Relaxed structures from a DFT study of W((CH3)3CN)2(N(CH3)2) adsorbed on Si-terminated tetragonal WSi2(112)

They can include metastable forms and reference structures, such as a clean host or a free molecule. Learned potentials proposed many of the starting structures, and made any amorphous part.

A slab (C10H24N3Si80W33), relaxed in rev-vdW-DF2 with the first 64 atoms held:
150
Lattice="12.8777 0 0 -0.055 12.8776 0 0 0 27.5" pbc="T T F"
Si 3.079 3.092 6
Si 9.518 3.092 6
Si 6.285 6.311 6
Si 12.723 6.311 6
Si 3.051 9.531 6
Si 9.49 9.531 6
Si 6.257 12.75 6
Si 12.696 12.75 6
Si 5.51 2.3 6.67
Si 11.949 2.3 6.67
Si 2.277 5.519 6.67
Si 8.715 5.519 6.67
Si 5.482 8.739 6.67
Si 11.921 8.739 6.67
Si 2.249 11.958 6.67
Si 8.688 11.958 6.67
W 1.479 1.485 7.322
W 7.918 1.485 7.322
W 4.685 4.705 7.322
W 11.123 4.705 7.322
W 1.451 7.924 7.322
W 7.89 7.924 7.322
W 4.657 11.144 7.322
W 11.096 11.144 7.322
Si 3.887 0.671 7.973
Si 10.326 0.671 7.973
Si 0.654 3.89 7.973
Si 7.093 3.89 7.973
Si 3.86 7.109 7.973
Si 10.299 7.109 7.973
Si 0.626 10.329 7.973
Si 7.065 10.329 7.973
Si 3.085 3.098 8.643
Si 9.524 3.098 8.643
Si 6.29 6.317 8.643
Si 12.729 6.317 8.643
Si 3.057 9.537 8.643
Si 9.496 9.537 8.643
Si 6.263 12.756 8.643
Si 12.702 12.756 8.643
W 5.493 2.283 9.294
W 11.932 2.283 9.294
W 2.26 5.503 9.294
W 8.699 5.503 9.294
W 5.465 8.722 9.294
W 11.904 8.722 9.294
W 2.232 11.941 9.294
W 8.671 11.941 9.294
Si 1.462 1.469 9.946
Si 7.901 1.469 9.946
Si 4.668 4.688 9.946
Si 11.107 4.688 9.946
Si 1.435 7.907 9.946
Si 7.874 7.907 9.946
Si 4.64 11.127 9.946
Si 11.079 11.127 9.946
Si 3.893 0.676 10.616
Si 10.332 0.676 10.616
Si 0.66 3.896 10.616
Si 7.099 3.896 10.616
Si 3.866 7.115 10.616
Si 10.304 7.115 10.616
Si 0.632 10.335 10.616
Si 7.071 10.335 10.616
W 3.075 3.082 11.264
W 9.523 3.089 11.27
W 6.264 6.31 11.315
W 12.728 6.31 11.287
W 3.048 9.531 11.273
W 9.487 9.529 11.27
W 6.253 12.746 11.263
W 12.693 12.751 11.276
Si 5.498 2.302 11.868
Si 11.949 2.297 11.879
Si 2.294 5.488 11.877
Si 8.7 5.537 11.883
Si 5.504 8.731 11.886
Si 11.917 8.729 11.886
Si 2.241 11.956 11.887
Si 8.686 11.95 11.881
Si 7.892 1.451 12.729
Si 11.097 4.667 12.734
Si 1.432 7.916 12.732
Si 11.059 11.13 12.733
Si 4.636 11.159 12.669
Si 1.458 1.477 12.754
Si 4.658 4.651 12.776
Si 7.841 7.903 12.837
W 3.927 0.695 13.182
W 10.36 0.702 13.193
W 0.684 3.926 13.188
W 7.138 3.896 13.167
W 3.908 7.134 13.19
W 10.326 7.152 13.187
W 0.66 10.365 13.186
W 7.082 10.367 13.19
Si 3.06 3.113 13.891
Si 9.503 3.054 13.886
Si 12.646 6.314 13.863
Si 9.427 9.534 13.881
Si 2.982 9.554 13.86
Si 6.237 12.726 13.879
Si 12.663 12.749 13.89
Si 6.354 6.247 13.953
Si 5.641 2.271 14.358
Si 12.001 2.383 14.39
Si 8.918 5.444 14.39
Si 11.777 9.021 14.398
Si 8.664 12.085 14.388
Si 2.165 12.17 14.407
Si 2.064 5.913 14.483
Si 5.245 9.133 14.502
W 4.369 6.828 15.751
N 2.54 6.194 16.177
N 5.047 8.543 16.229
H 12.685 5.528 16.445
H 5.005 11.265 16.386
H 7.266 10.059 16.489
H 0.567 7.945 16.572
H 5.455 3.375 16.747
H 7.341 4.788 16.788
H 3.798 4.029 16.874
N 5.337 5.483 16.864
H 7.162 6.558 16.933
H 0.872 4.231 17.038
C 4.831 4.163 17.215
C 0.502 5.245 17.25
C 6.739 5.596 17.246
H 3.597 10.582 17.24
C 4.687 10.724 17.293
C 1.662 6.24 17.387
C 5.409 9.374 17.414
C 6.93 9.588 17.423
C 1.109 7.671 17.491
H 7.464 8.633 17.539
H 1.924 8.398 17.627
H 12.808 5.22 18.19
H 4.917 11.355 18.165
H 4.879 4.019 18.312
H 6.833 5.505 18.346
H 0.416 7.755 18.342
H 7.205 10.244 18.263
H 2.65 4.81 18.71
C 2.445 5.887 18.66
H 3.402 6.422 18.713
H 3.882 8.567 18.742
C 4.976 8.667 18.699
H 5.428 7.667 18.773
H 1.847 6.158 19.542
H 5.296 9.256 19.571

A slab (C10H24N3Si80W33), relaxed in rev-vdW-DF2 with the first 64 atoms held:
150
Lattice="12.8777 0 0 -0.055 12.8776 0 0 0 27.5" pbc="T T F"
Si 3.079 3.092 6
Si 9.518 3.092 6
Si 6.285 6.311 6
Si 12.723 6.311 6
Si 3.051 9.531 6
Si 9.49 9.531 6
Si 6.257 12.75 6
Si 12.696 12.75 6
Si 5.51 2.3 6.67
Si 11.949 2.3 6.67
Si 2.277 5.519 6.67
Si 8.715 5.519 6.67
Si 5.482 8.739 6.67
Si 11.921 8.739 6.67
Si 2.249 11.958 6.67
Si 8.688 11.958 6.67
W 1.479 1.485 7.322
W 7.918 1.485 7.322
W 4.685 4.705 7.322
W 11.123 4.705 7.322
W 1.451 7.924 7.322
W 7.89 7.924 7.322
W 4.657 11.144 7.322
W 11.096 11.144 7.322
Si 3.887 0.671 7.973
Si 10.326 0.671 7.973
Si 0.654 3.89 7.973
Si 7.093 3.89 7.973
Si 3.86 7.109 7.973
Si 10.299 7.109 7.973
Si 0.626 10.329 7.973
Si 7.065 10.329 7.973
Si 3.085 3.098 8.643
Si 9.524 3.098 8.643
Si 6.29 6.317 8.643
Si 12.729 6.317 8.643
Si 3.057 9.537 8.643
Si 9.496 9.537 8.643
Si 6.263 12.756 8.643
Si 12.702 12.756 8.643
W 5.493 2.283 9.294
W 11.932 2.283 9.294
W 2.26 5.503 9.294
W 8.699 5.503 9.294
W 5.465 8.722 9.294
W 11.904 8.722 9.294
W 2.232 11.941 9.294
W 8.671 11.941 9.294
Si 1.462 1.469 9.946
Si 7.901 1.469 9.946
Si 4.668 4.688 9.946
Si 11.107 4.688 9.946
Si 1.435 7.907 9.946
Si 7.874 7.907 9.946
Si 4.64 11.127 9.946
Si 11.079 11.127 9.946
Si 3.893 0.676 10.616
Si 10.332 0.676 10.616
Si 0.66 3.896 10.616
Si 7.099 3.896 10.616
Si 3.866 7.115 10.616
Si 10.304 7.115 10.616
Si 0.632 10.335 10.616
Si 7.071 10.335 10.616
W 3.068 3.088 11.324
W 9.517 3.089 11.277
W 6.284 6.307 11.264
W 12.718 6.323 11.265
W 3.049 9.528 11.259
W 9.487 9.533 11.27
W 6.262 12.746 11.271
W 12.694 12.744 11.273
Si 11.955 2.288 11.85
Si 5.503 2.304 11.874
Si 2.288 5.512 11.884
Si 8.713 5.515 11.879
Si 5.481 8.732 11.883
Si 11.912 8.738 11.886
Si 2.244 11.95 11.872
Si 8.69 11.95 11.883
Si 1.456 1.455 12.728
Si 7.902 1.46 12.74
Si 11.099 4.684 12.746
Si 1.433 7.93 12.71
Si 4.638 4.683 12.834
Si 7.857 7.903 12.756
Si 4.633 11.109 12.754
Si 11.072 11.132 12.771
W 3.931 0.679 13.165
W 10.363 0.704 13.191
W 0.673 3.932 13.154
W 7.133 3.922 13.178
W 3.88 7.135 13.192
W 10.329 7.139 13.184
W 0.663 10.354 13.186
W 7.097 10.357 13.194
Si 9.492 3.094 13.884
Si 6.252 6.307 13.871
Si 12.669 6.321 13.861
Si 3.034 9.525 13.867
Si 9.461 9.535 13.884
Si 6.241 12.742 13.883
Si 12.687 12.777 13.883
Si 3.101 3 14.021
Si 5.594 2.339 14.358
Si 11.906 2.535 14.395
Si 8.666 5.669 14.395
Si 5.466 8.835 14.392
Si 11.852 8.91 14.404
Si 2.29 12.015 14.374
Si 8.675 12.102 14.39
Si 2.077 5.809 14.496
W 1.498 3.453 15.879
H 11.572 4.779 16.129
N 12.23 2.75 16.215
N 1.982 5.272 16.235
H 2.792 7.914 16.321
H 4.309 0.851 16.538
H 12.595 0.715 16.685
H 4.513 6.091 16.697
C 11.478 3.899 16.783
H 10.408 3.641 16.874
H 1.137 7.73 16.964
H 10.946 1.292 17.071
C 12.016 1.563 17.071
H 2.026 12.631 17.074
N 2.187 2.447 17.175
C 2.202 7.542 17.172
H 4.83 2.32 17.412
C 2.458 6.049 17.413
C 4.327 1.347 17.518
C 3.958 5.781 17.596
H 11.878 4.141 17.781
H 4.138 4.708 17.758
C 2.896 1.531 18.047
C 2.192 0.164 18.09
H 12.342 1.788 18.098
H 2.49 8.119 18.064
H 4.909 0.723 18.214
H 0.601 5.865 18.528
H 4.348 6.342 18.459
H 1.199 0.239 18.554
C 1.664 5.605 18.646
H 2.738 12.334 18.68
H 1.749 4.523 18.8
C 2.937 2.128 19.465
H 3.49 3.077 19.476
H 2.044 6.12 19.541
H 1.919 2.31 19.841
H 3.439 1.427 20.149

A slab (C10H24N3Si80W33), relaxed in rev-vdW-DF2 with the first 64 atoms held:
150
Lattice="12.8777 0 0 -0.055 12.8776 0 0 0 27.5" pbc="T T F"
Si 3.079 3.092 6
Si 9.518 3.092 6
Si 6.285 6.311 6
Si 12.723 6.311 6
Si 3.051 9.531 6
Si 9.49 9.531 6
Si 6.257 12.75 6
Si 12.696 12.75 6
Si 5.51 2.3 6.67
Si 11.949 2.3 6.67
Si 2.277 5.519 6.67
Si 8.715 5.519 6.67
Si 5.482 8.739 6.67
Si 11.921 8.739 6.67
Si 2.249 11.958 6.67
Si 8.688 11.958 6.67
W 1.479 1.485 7.322
W 7.918 1.485 7.322
W 4.685 4.705 7.322
W 11.123 4.705 7.322
W 1.451 7.924 7.322
W 7.89 7.924 7.322
W 4.657 11.144 7.322
W 11.096 11.144 7.322
Si 3.887 0.671 7.973
Si 10.326 0.671 7.973
Si 0.654 3.89 7.973
Si 7.093 3.89 7.973
Si 3.86 7.109 7.973
Si 10.299 7.109 7.973
Si 0.626 10.329 7.973
Si 7.065 10.329 7.973
Si 3.085 3.098 8.643
Si 9.524 3.098 8.643
Si 6.29 6.317 8.643
Si 12.729 6.317 8.643
Si 3.057 9.537 8.643
Si 9.496 9.537 8.643
Si 6.263 12.756 8.643
Si 12.702 12.756 8.643
W 5.493 2.283 9.294
W 11.932 2.283 9.294
W 2.26 5.503 9.294
W 8.699 5.503 9.294
W 5.465 8.722 9.294
W 11.904 8.722 9.294
W 2.232 11.941 9.294
W 8.671 11.941 9.294
Si 1.462 1.469 9.946
Si 7.901 1.469 9.946
Si 4.668 4.688 9.946
Si 11.107 4.688 9.946
Si 1.435 7.907 9.946
Si 7.874 7.907 9.946
Si 4.64 11.127 9.946
Si 11.079 11.127 9.946
Si 3.893 0.676 10.616
Si 10.332 0.676 10.616
Si 0.66 3.896 10.616
Si 7.099 3.896 10.616
Si 3.866 7.115 10.616
Si 10.304 7.115 10.616
Si 0.632 10.335 10.616
Si 7.071 10.335 10.616
W 3.077 3.099 11.283
W 9.516 3.089 11.271
W 6.285 6.303 11.265
W 12.728 6.311 11.274
W 3.044 9.521 11.295
W 9.496 9.531 11.287
W 6.255 12.75 11.27
W 12.692 12.748 11.273
Si 11.926 8.727 11.845
Si 5.507 2.301 11.881
Si 11.937 2.298 11.88
Si 2.272 5.521 11.854
Si 8.704 5.511 11.878
Si 5.475 8.735 11.885
Si 2.238 11.958 11.866
Si 8.682 11.957 11.882
Si 1.437 7.891 12.632
Si 4.663 11.126 12.741
Si 11.085 11.126 12.736
Si 1.456 1.446 12.763
Si 7.901 1.459 12.761
Si 4.673 4.686 12.762
Si 11.094 4.658 12.759
Si 7.87 7.886 12.761
W 3.919 0.711 13.183
W 10.365 0.694 13.191
W 0.673 3.925 13.176
W 7.118 3.929 13.189
W 3.872 7.131 13.183
W 10.321 7.134 13.167
W 0.659 10.313 13.195
W 7.099 10.365 13.184
Si 9.526 3.049 13.894
Si 3.078 3.065 13.88
Si 6.277 6.275 13.886
Si 12.707 6.275 13.857
Si 3.07 9.494 13.945
Si 9.48 9.512 13.9
Si 6.262 12.732 13.887
Si 12.707 12.683 13.901
Si 2.457 11.885 14.332
Si 12.177 2.21 14.383
Si 5.655 2.273 14.398
Si 2.431 5.436 14.423
Si 8.895 5.458 14.384
Si 5.696 8.653 14.395
Si 11.915 8.772 14.38
Si 8.79 11.961 14.399
W 1.612 8.086 15.538
N 2.219 6.221 16
N 12.351 8.539 16.161
H 11.851 6.479 16.399
H 12.611 10.635 16.385
H 4.392 10.731 16.413
H 3.455 3.736 16.554
H 4.797 5.757 16.773
H 1.705 3.731 16.932
C 11.692 7.439 16.906
N 2.281 9.062 16.861
C 12.146 9.797 16.92
H 2.033 11.74 16.862
H 10.606 7.629 16.959
H 11.064 9.991 17.024
C 2.687 4.117 17.246
C 2.691 5.651 17.304
H 4.915 9.279 17.302
C 4.355 10.221 17.387
H 4.174 7.232 17.545
C 4.125 6.136 17.559
C 2.897 9.966 17.819
H 12.104 7.389 17.924
H 12.594 9.698 17.919
C 2.156 11.316 17.872
H 4.853 10.86 18.132
H 2.915 3.714 18.245
H 0.759 5.588 18.289
H 1.168 11.222 18.338
C 1.739 6.069 18.431
H 4.488 5.774 18.534
H 1.599 7.155 18.454
H 2.749 12.028 18.464
C 2.877 9.345 19.228
H 3.455 8.413 19.268
H 2.142 5.747 19.403
H 1.847 9.136 19.551
H 3.321 10.058 19.939

A slab (C10H24N3Si80W33), relaxed in rev-vdW-DF2 with the first 64 atoms held:
150
Lattice="12.8777 0 0 -0.055 12.8776 0 0 0 27.5" pbc="T T F"
Si 3.079 3.092 6
Si 9.518 3.092 6
Si 6.285 6.311 6
Si 12.723 6.311 6
Si 3.051 9.531 6
Si 9.49 9.531 6
Si 6.257 12.75 6
Si 12.696 12.75 6
Si 5.51 2.3 6.67
Si 11.949 2.3 6.67
Si 2.277 5.519 6.67
Si 8.715 5.519 6.67
Si 5.482 8.739 6.67
Si 11.921 8.739 6.67
Si 2.249 11.958 6.67
Si 8.688 11.958 6.67
W 1.479 1.485 7.322
W 7.918 1.485 7.322
W 4.685 4.705 7.322
W 11.123 4.705 7.322
W 1.451 7.924 7.322
W 7.89 7.924 7.322
W 4.657 11.144 7.322
W 11.096 11.144 7.322
Si 3.887 0.671 7.973
Si 10.326 0.671 7.973
Si 0.654 3.89 7.973
Si 7.093 3.89 7.973
Si 3.86 7.109 7.973
Si 10.299 7.109 7.973
Si 0.626 10.329 7.973
Si 7.065 10.329 7.973
Si 3.085 3.098 8.643
Si 9.524 3.098 8.643
Si 6.29 6.317 8.643
Si 12.729 6.317 8.643
Si 3.057 9.537 8.643
Si 9.496 9.537 8.643
Si 6.263 12.756 8.643
Si 12.702 12.756 8.643
W 5.493 2.283 9.294
W 11.932 2.283 9.294
W 2.26 5.503 9.294
W 8.699 5.503 9.294
W 5.465 8.722 9.294
W 11.904 8.722 9.294
W 2.232 11.941 9.294
W 8.671 11.941 9.294
Si 1.462 1.469 9.946
Si 7.901 1.469 9.946
Si 4.668 4.688 9.946
Si 11.107 4.688 9.946
Si 1.435 7.907 9.946
Si 7.874 7.907 9.946
Si 4.64 11.127 9.946
Si 11.079 11.127 9.946
Si 3.893 0.676 10.616
Si 10.332 0.676 10.616
Si 0.66 3.896 10.616
Si 7.099 3.896 10.616
Si 3.866 7.115 10.616
Si 10.304 7.115 10.616
Si 0.632 10.335 10.616
Si 7.071 10.335 10.616
W 3.082 3.093 11.272
W 9.516 3.087 11.271
W 6.273 6.304 11.291
W 12.733 6.308 11.288
W 3.044 9.53 11.268
W 9.491 9.528 11.27
W 6.259 12.755 11.284
W 12.69 12.751 11.271
Si 2.28 5.513 11.847
Si 5.501 2.302 11.853
Si 11.941 2.289 11.879
Si 8.712 5.514 11.887
Si 5.49 8.726 11.863
Si 11.917 8.739 11.88
Si 2.24 11.95 11.877
Si 8.683 11.956 11.883
Si 4.67 4.675 12.632
Si 7.911 1.47 12.748
Si 1.442 7.902 12.743
Si 1.432 1.453 12.756
Si 11.089 4.684 12.762
Si 7.875 7.916 12.769
Si 4.615 11.123 12.755
Si 11.077 11.119 12.759
W 3.908 0.695 13.165
W 10.349 0.709 13.19
W 0.687 3.913 13.177
W 7.091 3.917 13.183
W 3.893 7.106 13.193
W 10.341 7.141 13.179
W 0.662 10.356 13.189
W 7.098 10.36 13.186
Si 3.066 3.043 13.851
Si 9.466 3.105 13.9
Si 6.284 6.309 13.935
Si 12.722 6.293 13.907
Si 3.002 9.516 13.889
Si 9.498 9.51 13.885
Si 6.259 12.72 13.882
Si 12.659 12.755 13.894
Si 5.381 8.944 14.332
Si 5.671 2.2 14.414
Si 11.884 2.49 14.384
Si 2.309 5.545 14.392
Si 8.707 5.66 14.399
Si 12.025 8.738 14.394
Si 8.83 11.929 14.401
Si 2.202 12.129 14.385
W 4.926 4.794 15.552
N 5.406 2.909 16.021
N 2.807 5.329 16.17
H 7.42 7.755 16.336
H 7.624 1.387 16.425
H 2.219 3.298 16.437
H 3.193 7.411 16.373
H 5.412 0.166 16.459
C 2.118 4.267 16.943
N 5.703 5.699 16.86
C 2.673 6.61 16.915
H 1.044 4.506 17.026
H 1.605 6.873 17.008
H 5.882 8.398 16.981
H 3.975 0.937 17.165
H 8.341 5.539 17.233
C 6.8 7.849 17.241
C 5.063 0.815 17.275
C 7.297 1.982 17.293
C 5.771 2.181 17.276
H 7.816 2.95 17.255
C 6.461 6.47 17.828
H 3.108 6.494 17.916
H 2.556 4.205 17.951
H 7.357 8.442 17.983
H 5.266 0.298 18.225
H 7.603 1.448 18.206
C 7.776 5.737 18.158
C 5.317 2.933 18.526
H 4.221 3.005 18.559
H 5.733 3.941 18.558
H 7.598 4.784 18.674
H 8.392 6.373 18.811
H 4.771 7.321 18.926
C 5.636 6.671 19.115
H 5.649 2.386 19.421
H 5.279 5.717 19.526
H 6.266 7.159 19.874
